Relaxed structures from a DFT study of an adlayer of NO on Al-terminated θ-CuAl2(001)

They can include metastable forms and reference structures, such as a clean host or a free molecule. Learned potentials proposed many of the starting structures, and made any amorphous part.

A slab (Al64Cu24NO), relaxed in rev-vdW-DF2 with the first 48 atoms held:
90
Lattice="12.0884 0 0 0 12.0884 0 0 0 22.5" pbc="T T F"
Al 3.979 0.957 6
Al 10.023 0.957 6
Al 0.957 2.065 6
Al 7.001 2.065 6
Al 5.088 3.979 6
Al 11.132 3.979 6
Al 2.065 5.088 6
Al 8.11 5.088 6
Al 3.979 7.001 6
Al 10.023 7.001 6
Al 0.957 8.11 6
Al 7.001 8.11 6
Al 5.088 10.023 6
Al 11.132 10.023 6
Al 2.065 11.132 6
Al 8.11 11.132 6
Cu 0 0 7.218
Cu 6.044 0 7.218
Cu 3.022 3.022 7.218
Cu 9.066 3.022 7.218
Cu 0 6.044 7.218
Cu 6.044 6.044 7.218
Cu 3.022 9.066 7.218
Cu 9.066 9.066 7.218
Al 2.065 0.957 8.435
Al 8.11 0.957 8.435
Al 5.088 2.065 8.435
Al 11.132 2.065 8.435
Al 0.957 3.979 8.435
Al 7.001 3.979 8.435
Al 3.979 5.088 8.435
Al 10.023 5.088 8.435
Al 2.065 7.001 8.435
Al 8.11 7.001 8.435
Al 5.088 8.11 8.435
Al 11.132 8.11 8.435
Al 0.957 10.023 8.435
Al 7.001 10.023 8.435
Al 3.979 11.132 8.435
Al 10.023 11.132 8.435
Cu 0 0 9.653
Cu 6.044 0 9.653
Cu 3.022 3.022 9.653
Cu 9.066 3.022 9.653
Cu 0 6.044 9.653
Cu 6.044 6.044 9.653
Cu 3.022 9.066 9.653
Cu 9.066 9.066 9.653
Al 3.971 0.947 10.812
Al 10.007 0.941 10.809
Al 0.946 2.073 10.823
Al 6.981 2.076 10.819
Al 5.08 3.981 10.797
Al 11.139 3.968 10.823
Al 2.106 5.128 10.82
Al 8.117 5.107 10.813
Al 10.014 6.994 10.812
Al 0.959 8.102 10.796
Al 6.981 8.116 10.802
Al 5.094 10.003 10.802
Al 11.142 10.003 10.819
Al 2.085 11.139 10.814
Al 8.106 11.128 10.85
Al 3.997 7.019 10.896
Cu 3.008 3.044 12.133
Cu 9.051 3.037 12.123
Cu 0.021 6.03 12.133
Cu 6.036 6.05 12.108
Cu 3.027 9.058 12.108
Cu 9.051 9.077 12.132
Cu 0.015 12.073 12.123
Cu 6.055 12.073 12.132
Al 2.12 0.905 13.092
Al 8.15 0.934 13.098
Al 5.098 2.07 13.111
Al 11.12 2.054 13.119
Al 0.876 3.899 13.089
Al 6.947 3.951 13.096
Al 9.972 5.141 13.092
Al 8.109 6.997 13.113
Al 11.136 8.121 13.112
Al 6.833 9.855 13.066
Al 0.929 9.969 13.097
Al 3.976 11.131 13.113
Al 10.002 11.171 13.099
Al 4.07 4.969 13.219
Al 1.947 7.092 13.218
Al 4.977 8 13.418
N 3.211 6.233 14.285
O 4.184 7.207 14.809

A slab (Al64Cu24NO), relaxed in rev-vdW-DF2 with the first 48 atoms held:
90
Lattice="12.0884 0 0 0 12.0884 0 0 0 22.5" pbc="T T F"
Al 3.979 0.957 6
Al 10.023 0.957 6
Al 0.957 2.065 6
Al 7.001 2.065 6
Al 5.088 3.979 6
Al 11.132 3.979 6
Al 2.065 5.088 6
Al 8.11 5.088 6
Al 3.979 7.001 6
Al 10.023 7.001 6
Al 0.957 8.11 6
Al 7.001 8.11 6
Al 5.088 10.023 6
Al 11.132 10.023 6
Al 2.065 11.132 6
Al 8.11 11.132 6
Cu 0 0 7.218
Cu 6.044 0 7.218
Cu 3.022 3.022 7.218
Cu 9.066 3.022 7.218
Cu 0 6.044 7.218
Cu 6.044 6.044 7.218
Cu 3.022 9.066 7.218
Cu 9.066 9.066 7.218
Al 2.065 0.957 8.435
Al 8.11 0.957 8.435
Al 5.088 2.065 8.435
Al 11.132 2.065 8.435
Al 0.957 3.979 8.435
Al 7.001 3.979 8.435
Al 3.979 5.088 8.435
Al 10.023 5.088 8.435
Al 2.065 7.001 8.435
Al 8.11 7.001 8.435
Al 5.088 8.11 8.435
Al 11.132 8.11 8.435
Al 0.957 10.023 8.435
Al 7.001 10.023 8.435
Al 3.979 11.132 8.435
Al 10.023 11.132 8.435
Cu 0 0 9.653
Cu 6.044 0 9.653
Cu 3.022 3.022 9.653
Cu 9.066 3.022 9.653
Cu 0 6.044 9.653
Cu 6.044 6.044 9.653
Cu 3.022 9.066 9.653
Cu 9.066 9.066 9.653
Al 3.985 0.933 10.793
Al 10.02 0.936 10.811
Al 6.982 2.086 10.808
Al 5.09 3.977 10.822
Al 11.155 3.96 10.808
Al 2.079 5.086 10.821
Al 8.116 5.105 10.828
Al 3.979 6.992 10.79
Al 10.009 6.998 10.819
Al 0.936 8.13 10.801
Al 6.962 8.15 10.832
Al 5.075 10.026 10.83
Al 11.134 10.018 10.812
Al 2.091 11.132 10.788
Al 8.107 11.121 10.816
Al 0.971 2.054 10.871
Cu 0.059 0.008 12.146
Cu 6.069 0.001 12.099
Cu 9.067 3.025 12.117
Cu 0.005 6.056 12.116
Cu 3.017 9.059 12.083
Cu 9.016 9.077 12.144
Cu 3.017 2.972 12.155
Cu 6.05 6.078 12.161
Al 2.36 0.668 13.072
Al 8.163 0.93 13.086
Al 5.114 2.06 13.114
Al 11.159 2.1 13.102
Al 6.96 3.931 13.096
Al 0.92 3.96 13.111
Al 3.934 5.093 13.109
Al 10.024 5.097 13.111
Al 8.183 6.946 13.106
Al 2.086 6.978 13.09
Al 11.146 8.146 13.104
Al 0.94 9.985 13.101
Al 10.049 11.167 13.112
Al 4.914 7.943 13.255
Al 7.153 10.184 13.338
Al 4.258 10.845 13.396
N 5.395 9.501 14.157
O 6.61 9.759 14.977

A slab (Al64Cu24NO), relaxed in rev-vdW-DF2 with the first 48 atoms held:
90
Lattice="12.0884 0 0 0 12.0884 0 0 0 22.5" pbc="T T F"
Al 3.979 0.957 6
Al 10.023 0.957 6
Al 0.957 2.065 6
Al 7.001 2.065 6
Al 5.088 3.979 6
Al 11.132 3.979 6
Al 2.065 5.088 6
Al 8.11 5.088 6
Al 3.979 7.001 6
Al 10.023 7.001 6
Al 0.957 8.11 6
Al 7.001 8.11 6
Al 5.088 10.023 6
Al 11.132 10.023 6
Al 2.065 11.132 6
Al 8.11 11.132 6
Cu 0 0 7.218
Cu 6.044 0 7.218
Cu 3.022 3.022 7.218
Cu 9.066 3.022 7.218
Cu 0 6.044 7.218
Cu 6.044 6.044 7.218
Cu 3.022 9.066 7.218
Cu 9.066 9.066 7.218
Al 2.065 0.957 8.435
Al 8.11 0.957 8.435
Al 5.088 2.065 8.435
Al 11.132 2.065 8.435
Al 0.957 3.979 8.435
Al 7.001 3.979 8.435
Al 3.979 5.088 8.435
Al 10.023 5.088 8.435
Al 2.065 7.001 8.435
Al 8.11 7.001 8.435
Al 5.088 8.11 8.435
Al 11.132 8.11 8.435
Al 0.957 10.023 8.435
Al 7.001 10.023 8.435
Al 3.979 11.132 8.435
Al 10.023 11.132 8.435
Cu 0 0 9.653
Cu 6.044 0 9.653
Cu 3.022 3.022 9.653
Cu 9.066 3.022 9.653
Cu 0 6.044 9.653
Cu 6.044 6.044 9.653
Cu 3.022 9.066 9.653
Cu 9.066 9.066 9.653
Al 10.031 0.948 10.841
Al 3.987 0.956 10.8
Al 0.969 2.102 10.808
Al 5.129 3.973 10.838
Al 11.149 3.963 10.763
Al 2.082 5.125 10.772
Al 8.094 5.083 10.829
Al 3.955 7.028 10.806
Al 9.998 6.984 10.774
Al 0.94 8.136 10.803
Al 6.993 8.128 10.824
Al 5.085 10.023 10.839
Al 11.147 10.014 10.803
Al 2.051 11.132 10.83
Al 8.143 11.127 10.804
Al 7.02 2.038 10.858
Cu 12.052 6.005 12.035
Cu 0.052 0.135 12.107
Cu 9.063 2.996 12.146
Cu 3.083 3.117 12.11
Cu 6.004 6.052 12.146
Cu 2.958 9.093 12.155
Cu 9.169 9.064 12.178
Cu 6.067 12.062 12.15
Al 8.267 0.771 13.09
Al 2.146 1.091 13.145
Al 5.119 2.067 13.126
Al 11.287 2.345 13.059
Al 6.955 3.939 13.125
Al 9.978 5.106 13.086
Al 3.771 5.361 13.062
Al 8.117 6.968 13.117
Al 5.1 8.164 13.108
Al 7.005 9.966 13.107
Al 3.887 11.22 13.095
Al 1.112 4.156 13.211
Al 11.053 7.885 13.23
Al 1.761 7.144 13.313
Al 10.118 11.018 13.412
Al 1.078 9.915 13.506
N 11.89 11.155 13.77
O 0.505 8.292 14.163

A slab (Al64Cu24N4O4), relaxed in rev-vdW-DF2 with the first 48 atoms held:
96
Lattice="12.0884 0 0 0 12.0884 0 0 0 22.5" pbc="T T F"
Al 3.979 0.957 6
Al 10.023 0.957 6
Al 0.957 2.065 6
Al 7.001 2.065 6
Al 5.088 3.979 6
Al 11.132 3.979 6
Al 2.065 5.088 6
Al 8.11 5.088 6
Al 3.979 7.001 6
Al 10.023 7.001 6
Al 0.957 8.11 6
Al 7.001 8.11 6
Al 5.088 10.023 6
Al 11.132 10.023 6
Al 2.065 11.132 6
Al 8.11 11.132 6
Cu 0 0 7.218
Cu 6.044 0 7.218
Cu 3.022 3.022 7.218
Cu 9.066 3.022 7.218
Cu 0 6.044 7.218
Cu 6.044 6.044 7.218
Cu 3.022 9.066 7.218
Cu 9.066 9.066 7.218
Al 2.065 0.957 8.435
Al 8.11 0.957 8.435
Al 5.088 2.065 8.435
Al 11.132 2.065 8.435
Al 0.957 3.979 8.435
Al 7.001 3.979 8.435
Al 3.979 5.088 8.435
Al 10.023 5.088 8.435
Al 2.065 7.001 8.435
Al 8.11 7.001 8.435
Al 5.088 8.11 8.435
Al 11.132 8.11 8.435
Al 0.957 10.023 8.435
Al 7.001 10.023 8.435
Al 3.979 11.132 8.435
Al 10.023 11.132 8.435
Cu 0 0 9.653
Cu 6.044 0 9.653
Cu 3.022 3.022 9.653
Cu 9.066 3.022 9.653
Cu 0 6.044 9.653
Cu 6.044 6.044 9.653
Cu 3.022 9.066 9.653
Cu 9.066 9.066 9.653
Al 0.947 2.055 10.79
Al 6.993 2.054 10.791
Al 5.078 3.968 10.791
Al 11.122 3.969 10.791
Al 2.099 5.122 10.844
Al 8.143 5.122 10.844
Al 0.949 8.098 10.791
Al 6.991 8.099 10.79
Al 5.077 10.013 10.791
Al 11.123 10.012 10.79
Al 2.099 11.166 10.843
Al 8.143 11.167 10.843
Al 3.994 0.972 10.91
Al 10.037 0.972 10.91
Al 3.993 7.017 10.91
Al 10.038 7.016 10.91
Cu 2.986 3.026 12.118
Cu 9.032 3.027 12.118
Cu 0.003 6.01 12.119
Cu 6.046 6.008 12.119
Cu 2.988 9.071 12.118
Cu 9.03 9.07 12.118
Cu 0.002 12.053 12.118
Cu 6.047 12.054 12.119
Al 0.789 3.812 13.084
Al 6.833 3.812 13.084
Al 0.789 9.857 13.084
Al 6.833 9.857 13.084
Al 1.896 1.04 13.234
Al 7.941 1.041 13.236
Al 4.049 4.93 13.227
Al 10.097 4.929 13.229
Al 1.894 7.088 13.237
Al 7.939 7.084 13.235
Al 4.054 10.973 13.229
Al 10.096 10.972 13.228
Al 4.956 1.937 13.434
Al 11.002 1.935 13.434
Al 4.957 7.979 13.434
Al 10.999 7.981 13.434
N 3.196 0.181 14.253
N 9.241 0.18 14.253
N 3.194 6.226 14.253
N 9.239 6.226 14.253
O 4.153 1.137 14.811
O 10.2 1.134 14.811
O 4.154 7.179 14.811
O 10.197 7.181 14.812

A slab (Al64Cu24N4O4), relaxed in rev-vdW-DF2 with the first 48 atoms held:
96
Lattice="12.0884 0 0 0 12.0884 0 0 0 22.5" pbc="T T F"
Al 3.979 0.957 6
Al 10.023 0.957 6
Al 0.957 2.065 6
Al 7.001 2.065 6
Al 5.088 3.979 6
Al 11.132 3.979 6
Al 2.065 5.088 6
Al 8.11 5.088 6
Al 3.979 7.001 6
Al 10.023 7.001 6
Al 0.957 8.11 6
Al 7.001 8.11 6
Al 5.088 10.023 6
Al 11.132 10.023 6
Al 2.065 11.132 6
Al 8.11 11.132 6
Cu 0 0 7.218
Cu 6.044 0 7.218
Cu 3.022 3.022 7.218
Cu 9.066 3.022 7.218
Cu 0 6.044 7.218
Cu 6.044 6.044 7.218
Cu 3.022 9.066 7.218
Cu 9.066 9.066 7.218
Al 2.065 0.957 8.435
Al 8.11 0.957 8.435
Al 5.088 2.065 8.435
Al 11.132 2.065 8.435
Al 0.957 3.979 8.435
Al 7.001 3.979 8.435
Al 3.979 5.088 8.435
Al 10.023 5.088 8.435
Al 2.065 7.001 8.435
Al 8.11 7.001 8.435
Al 5.088 8.11 8.435
Al 11.132 8.11 8.435
Al 0.957 10.023 8.435
Al 7.001 10.023 8.435
Al 3.979 11.132 8.435
Al 10.023 11.132 8.435
Cu 0 0 9.653
Cu 6.044 0 9.653
Cu 3.022 3.022 9.653
Cu 9.066 3.022 9.653
Cu 0 6.044 9.653
Cu 6.044 6.044 9.653
Cu 3.022 9.066 9.653
Cu 9.066 9.066 9.653
Al 0.95 2.051 10.785
Al 6.995 2.06 10.791
Al 5.079 3.965 10.845
Al 11.126 3.961 10.777
Al 2.064 5.102 10.825
Al 8.152 5.14 10.84
Al 3.955 6.992 10.787
Al 7.016 8.082 10.834
Al 5.085 9.998 10.796
Al 11.141 9.991 10.8
Al 2.086 11.181 10.804
Al 8.139 11.173 10.831
Al 3.989 0.989 10.906
Al 10.03 0.988 10.904
Al 10.066 7.041 10.872
Al 0.956 8.074 10.887
Cu 3.001 3.048 12.122
Cu 9.026 3.062 12.114
Cu 6.057 6.013 12.131
Cu 12.081 5.998 12.088
Cu 2.948 9.09 12.116
Cu 9.04 9.075 12.148
Cu 6.018 12.062 12.117
Cu 12.051 12.066 12.136
Al 0.823 3.84 13.078
Al 6.828 3.836 13.082
Al 3.818 5.255 13.076
Al 6.848 9.919 13.081
Al 0.847 10.012 13.126
Al 4.965 8.044 13.159
Al 3.967 11.041 13.182
Al 9.948 11.101 13.155
Al 1.828 1.121 13.274
Al 7.814 1.165 13.295
Al 10.18 4.865 13.265
Al 4.95 1.956 13.429
Al 10.979 1.967 13.437
Al 1.922 7.1 13.419
Al 7.898 7.104 13.352
Al 10.75 7.769 13.53
N 3.14 0.233 14.248
N 9.142 0.283 14.248
N 9.614 6.391 14.154
N 0.054 8.763 14.232
O 4.122 1.169 14.799
O 10.137 1.196 14.809
O 1.058 7.843 14.794
O 8.391 6.61 14.984

A slab (Al64Cu24N4O4), relaxed in rev-vdW-DF2 with the first 48 atoms held:
96
Lattice="12.0884 0 0 0 12.0884 0 0 0 22.5" pbc="T T F"
Al 3.979 0.957 6
Al 10.023 0.957 6
Al 0.957 2.065 6
Al 7.001 2.065 6
Al 5.088 3.979 6
Al 11.132 3.979 6
Al 2.065 5.088 6
Al 8.11 5.088 6
Al 3.979 7.001 6
Al 10.023 7.001 6
Al 0.957 8.11 6
Al 7.001 8.11 6
Al 5.088 10.023 6
Al 11.132 10.023 6
Al 2.065 11.132 6
Al 8.11 11.132 6
Cu 0 0 7.218
Cu 6.044 0 7.218
Cu 3.022 3.022 7.218
Cu 9.066 3.022 7.218
Cu 0 6.044 7.218
Cu 6.044 6.044 7.218
Cu 3.022 9.066 7.218
Cu 9.066 9.066 7.218
Al 2.065 0.957 8.435
Al 8.11 0.957 8.435
Al 5.088 2.065 8.435
Al 11.132 2.065 8.435
Al 0.957 3.979 8.435
Al 7.001 3.979 8.435
Al 3.979 5.088 8.435
Al 10.023 5.088 8.435
Al 2.065 7.001 8.435
Al 8.11 7.001 8.435
Al 5.088 8.11 8.435
Al 11.132 8.11 8.435
Al 0.957 10.023 8.435
Al 7.001 10.023 8.435
Al 3.979 11.132 8.435
Al 10.023 11.132 8.435
Cu 0 0 9.653
Cu 6.044 0 9.653
Cu 3.022 3.022 9.653
Cu 9.066 3.022 9.653
Cu 0 6.044 9.653
Cu 6.044 6.044 9.653
Cu 3.022 9.066 9.653
Cu 9.066 9.066 9.653
Al 6.992 2.044 10.792
Al 0.949 2.061 10.799
Al 5.081 3.959 10.783
Al 11.125 3.976 10.791
Al 8.162 5.125 10.827
Al 3.988 6.999 10.837
Al 0.946 8.095 10.811
Al 6.981 8.1 10.777
Al 5.063 10.013 10.787
Al 11.117 10.012 10.783
Al 2.099 11.176 10.841
Al 3.996 0.979 10.92
Al 10.032 0.971 10.905
Al 2.098 5.119 10.86
Al 10.051 7.025 10.911
Al 8.135 11.158 10.858
Cu 2.99 3.041 12.145
Cu 9.038 3.024 12.115
Cu 0.029 6.027 12.128
Cu 6.069 5.992 12.084
Cu 2.959 9.073 12.112
Cu 8.997 9.065 12.127
Cu 6.039 12.02 12.134
Cu 12.082 12.063 12.114
Al 0.79 3.824 13.098
Al 6.858 3.8 13.067
Al 6.738 9.756 13.089
Al 0.764 9.875 13.078
Al 1.905 1.025 13.226
Al 7.942 1.026 13.23
Al 10.136 4.905 13.246
Al 7.952 7.047 13.214
Al 4.042 10.939 13.248
Al 10.095 10.959 13.233
Al 4.17 4.861 13.277
Al 1.902 7.114 13.32
Al 4.969 1.92 13.441
Al 11 1.938 13.432
Al 4.814 7.811 13.408
Al 10.971 8.002 13.44
N 3.68 6.447 14.126
N 9.251 6.201 14.245
N 3.194 0.164 14.257
N 9.244 0.175 14.252
O 4.152 1.121 14.811
O 10.199 1.132 14.808
O 10.188 7.171 14.811
O 2.465 6.684 14.946

A slab (Al64Cu24N4O4), relaxed in rev-vdW-DF2 with the first 48 atoms held:
96
Lattice="12.0884 0 0 0 12.0884 0 0 0 22.5" pbc="T T F"
Al 3.979 0.957 6
Al 10.023 0.957 6
Al 0.957 2.065 6
Al 7.001 2.065 6
Al 5.088 3.979 6
Al 11.132 3.979 6
Al 2.065 5.088 6
Al 8.11 5.088 6
Al 3.979 7.001 6
Al 10.023 7.001 6
Al 0.957 8.11 6
Al 7.001 8.11 6
Al 5.088 10.023 6
Al 11.132 10.023 6
Al 2.065 11.132 6
Al 8.11 11.132 6
Cu 0 0 7.218
Cu 6.044 0 7.218
Cu 3.022 3.022 7.218
Cu 9.066 3.022 7.218
Cu 0 6.044 7.218
Cu 6.044 6.044 7.218
Cu 3.022 9.066 7.218
Cu 9.066 9.066 7.218
Al 2.065 0.957 8.435
Al 8.11 0.957 8.435
Al 5.088 2.065 8.435
Al 11.132 2.065 8.435
Al 0.957 3.979 8.435
Al 7.001 3.979 8.435
Al 3.979 5.088 8.435
Al 10.023 5.088 8.435
Al 2.065 7.001 8.435
Al 8.11 7.001 8.435
Al 5.088 8.11 8.435
Al 11.132 8.11 8.435
Al 0.957 10.023 8.435
Al 7.001 10.023 8.435
Al 3.979 11.132 8.435
Al 10.023 11.132 8.435
Cu 0 0 9.653
Cu 6.044 0 9.653
Cu 3.022 3.022 9.653
Cu 9.066 3.022 9.653
Cu 0 6.044 9.653
Cu 6.044 6.044 9.653
Cu 3.022 9.066 9.653
Cu 9.066 9.066 9.653
Al 0.952 2.048 10.788
Al 6.98 2.055 10.792
Al 5.069 3.97 10.788
Al 11.143 3.951 10.794
Al 2.094 5.107 10.848
Al 8.14 5.089 10.835
Al 10.044 7.02 10.829
Al 0.907 8.145 10.798
Al 6.962 8.118 10.81
Al 5.065 10.023 10.788
Al 2.112 11.164 10.79
Al 8.141 11.152 10.835
Al 4.005 0.973 10.896
Al 10.054 0.952 10.898
Al 3.998 7.01 10.912
Al 11.076 10.07 10.868
Cu 2.987 3.008 12.12
Cu 9.05 2.964 12.123
Cu 0.01 6.041 12.142
Cu 6.059 5.997 12.108
Cu 2.979 9.034 12.142
Cu 9.01 9.062 12.124
Cu 0.03 12.041 12.094
Cu 6.058 12.058 12.111
Al 0.773 3.788 13.075
Al 6.858 3.781 13.06
Al 10.007 5.015 13.123
Al 8.138 6.917 13.086
Al 6.835 9.867 13.085
Al 8.067 0.897 13.151
Al 1.93 0.999 13.209
Al 2.022 6.942 13.173
Al 1.023 10.022 13.175
Al 4.168 4.815 13.291
Al 4.123 10.908 13.261
Al 4.957 1.914 13.433
Al 11.017 1.89 13.434
Al 10.872 7.814 13.402
Al 4.999 7.957 13.427
Al 10.274 10.749 13.53
N 11.609 9.555 14.15
N 3.232 0.138 14.223
N 9.31 0.072 14.244
N 3.291 6.133 14.262
O 10.264 1.041 14.811
O 4.175 1.096 14.812
O 4.212 7.134 14.8
O 11.379 8.364 15.011

A slab (Al64Cu24N6O6), relaxed in rev-vdW-DF2 with the first 48 atoms held:
100
Lattice="12.0884 0 0 0 12.0884 0 0 0 22.5" pbc="T T F"
Al 3.979 0.957 6
Al 10.023 0.957 6
Al 0.957 2.065 6
Al 7.001 2.065 6
Al 5.088 3.979 6
Al 11.132 3.979 6
Al 2.065 5.088 6
Al 8.11 5.088 6
Al 3.979 7.001 6
Al 10.023 7.001 6
Al 0.957 8.11 6
Al 7.001 8.11 6
Al 5.088 10.023 6
Al 11.132 10.023 6
Al 2.065 11.132 6
Al 8.11 11.132 6
Cu 0 0 7.218
Cu 6.044 0 7.218
Cu 3.022 3.022 7.218
Cu 9.066 3.022 7.218
Cu 0 6.044 7.218
Cu 6.044 6.044 7.218
Cu 3.022 9.066 7.218
Cu 9.066 9.066 7.218
Al 2.065 0.957 8.435
Al 8.11 0.957 8.435
Al 5.088 2.065 8.435
Al 11.132 2.065 8.435
Al 0.957 3.979 8.435
Al 7.001 3.979 8.435
Al 3.979 5.088 8.435
Al 10.023 5.088 8.435
Al 2.065 7.001 8.435
Al 8.11 7.001 8.435
Al 5.088 8.11 8.435
Al 11.132 8.11 8.435
Al 0.957 10.023 8.435
Al 7.001 10.023 8.435
Al 3.979 11.132 8.435
Al 10.023 11.132 8.435
Cu 0 0 9.653
Cu 6.044 0 9.653
Cu 3.022 3.022 9.653
Cu 9.066 3.022 9.653
Cu 0 6.044 9.653
Cu 6.044 6.044 9.653
Cu 3.022 9.066 9.653
Cu 9.066 9.066 9.653
Al 3.972 0.971 10.752
Al 10.011 0.975 10.818
Al 0.958 2.115 10.795
Al 7.054 2.051 10.832
Al 5.093 3.93 10.786
Al 11.084 3.998 10.815
Al 2.076 5.066 10.761
Al 3.972 7.016 10.758
Al 10.01 7.013 10.811
Al 0.954 8.159 10.796
Al 5.107 9.963 10.784
Al 11.08 10.04 10.824
Al 2.073 11.111 10.759
Al 8.11 11.099 10.827
Al 8.098 5.042 10.864
Al 7.075 8.077 10.854
Cu 0.049 0.018 12.043
Cu 5.992 6.026 12.046
Cu 0.059 6.061 12.034
Cu 5.997 12.076 12.034
Cu 3.043 3.015 12.23
Cu 3.034 9.055 12.223
Cu 9.091 3.026 12.329
Cu 9.085 9.071 12.331
Al 1.557 1.406 13.437
Al 1.563 7.435 13.445
Al 10.687 7.519 13.449
Al 4.51 10.67 13.429
Al 4.492 1.389 13.457
Al 7.501 1.469 13.496
Al 10.671 1.465 13.467
Al 1.583 4.614 13.491
Al 4.529 4.602 13.482
Al 10.683 4.569 13.501
Al 4.501 7.459 13.486
Al 1.577 10.648 13.476
Al 7.504 10.625 13.505
Al 10.669 10.617 13.516
Al 7.529 4.563 13.59
Al 7.519 7.527 13.578
N 8.33 0.012 14.312
O 0.081 2.241 14.309
O 5.96 2.225 14.29
N 5.985 3.748 14.291
N 0.106 3.768 14.273
O 9.902 6.057 14.326
O 0.086 8.288 14.308
N 5.959 8.32 14.273
N 0.103 9.814 14.27
O 5.976 9.841 14.291
O 9.866 0.009 14.357
N 8.371 6.058 14.353

A slab (Al64Cu24N6O6), relaxed in rev-vdW-DF2 with the first 48 atoms held:
100
Lattice="12.0884 0 0 0 12.0884 0 0 0 22.5" pbc="T T F"
Al 3.979 0.957 6
Al 10.023 0.957 6
Al 0.957 2.065 6
Al 7.001 2.065 6
Al 5.088 3.979 6
Al 11.132 3.979 6
Al 2.065 5.088 6
Al 8.11 5.088 6
Al 3.979 7.001 6
Al 10.023 7.001 6
Al 0.957 8.11 6
Al 7.001 8.11 6
Al 5.088 10.023 6
Al 11.132 10.023 6
Al 2.065 11.132 6
Al 8.11 11.132 6
Cu 0 0 7.218
Cu 6.044 0 7.218
Cu 3.022 3.022 7.218
Cu 9.066 3.022 7.218
Cu 0 6.044 7.218
Cu 6.044 6.044 7.218
Cu 3.022 9.066 7.218
Cu 9.066 9.066 7.218
Al 2.065 0.957 8.435
Al 8.11 0.957 8.435
Al 5.088 2.065 8.435
Al 11.132 2.065 8.435
Al 0.957 3.979 8.435
Al 7.001 3.979 8.435
Al 3.979 5.088 8.435
Al 10.023 5.088 8.435
Al 2.065 7.001 8.435
Al 8.11 7.001 8.435
Al 5.088 8.11 8.435
Al 11.132 8.11 8.435
Al 0.957 10.023 8.435
Al 7.001 10.023 8.435
Al 3.979 11.132 8.435
Al 10.023 11.132 8.435
Cu 0 0 9.653
Cu 6.044 0 9.653
Cu 3.022 3.022 9.653
Cu 9.066 3.022 9.653
Cu 0 6.044 9.653
Cu 6.044 6.044 9.653
Cu 3.022 9.066 9.653
Cu 9.066 9.066 9.653
Al 11.144 9.978 10.745
Al 10.024 0.946 10.841
Al 3.966 1.008 10.783
Al 0.957 2.052 10.775
Al 7.032 2.074 10.797
Al 5.052 3.963 10.777
Al 11.134 3.979 10.781
Al 8.11 5.033 10.813
Al 2.053 5.101 10.772
Al 3.987 6.995 10.787
Al 9.967 6.992 10.779
Al 0.983 8.101 10.771
Al 7.003 8.08 10.836
Al 5.093 10.027 10.791
Al 2.134 11.137 10.843
Al 8.087 11.121 10.851
Cu 12.079 6.053 12.025
Cu 5.961 0.137 12.095
Cu 2.89 3.111 12.144
Cu 6.022 5.909 12.078
Cu 0.061 12.032 12.086
Cu 9.2 3.04 12.215
Cu 3.072 9.013 12.237
Cu 8.948 9.06 12.269
Al 0.856 9.94 13.054
Al 10.373 10.734 13.296
Al 7.558 1.548 13.438
Al 1.496 7.423 13.429
Al 4.581 7.462 13.443
Al 10.672 7.588 13.385
Al 4.385 1.432 13.546
Al 1.556 1.45 13.455
Al 10.663 1.49 13.494
Al 4.503 4.504 13.483
Al 7.57 4.524 13.496
Al 1.48 4.576 13.513
Al 10.655 4.611 13.459
Al 7.495 7.479 13.501
Al 4.499 10.642 13.465
Al 7.459 10.662 13.558
N 0.07 2.297 14.238
N 8.299 0.081 14.292
N 5.23 2.967 14.251
O 6.763 3.012 14.285
N 8.357 6.027 14.288
O 9.891 6.089 14.308
O 5.993 8.287 14.325
N 5.968 9.808 14.285
O 9.836 0.042 14.384
O 0.011 3.827 14.383
N 2.289 6.038 14.366
O 3.814 6.016 14.357
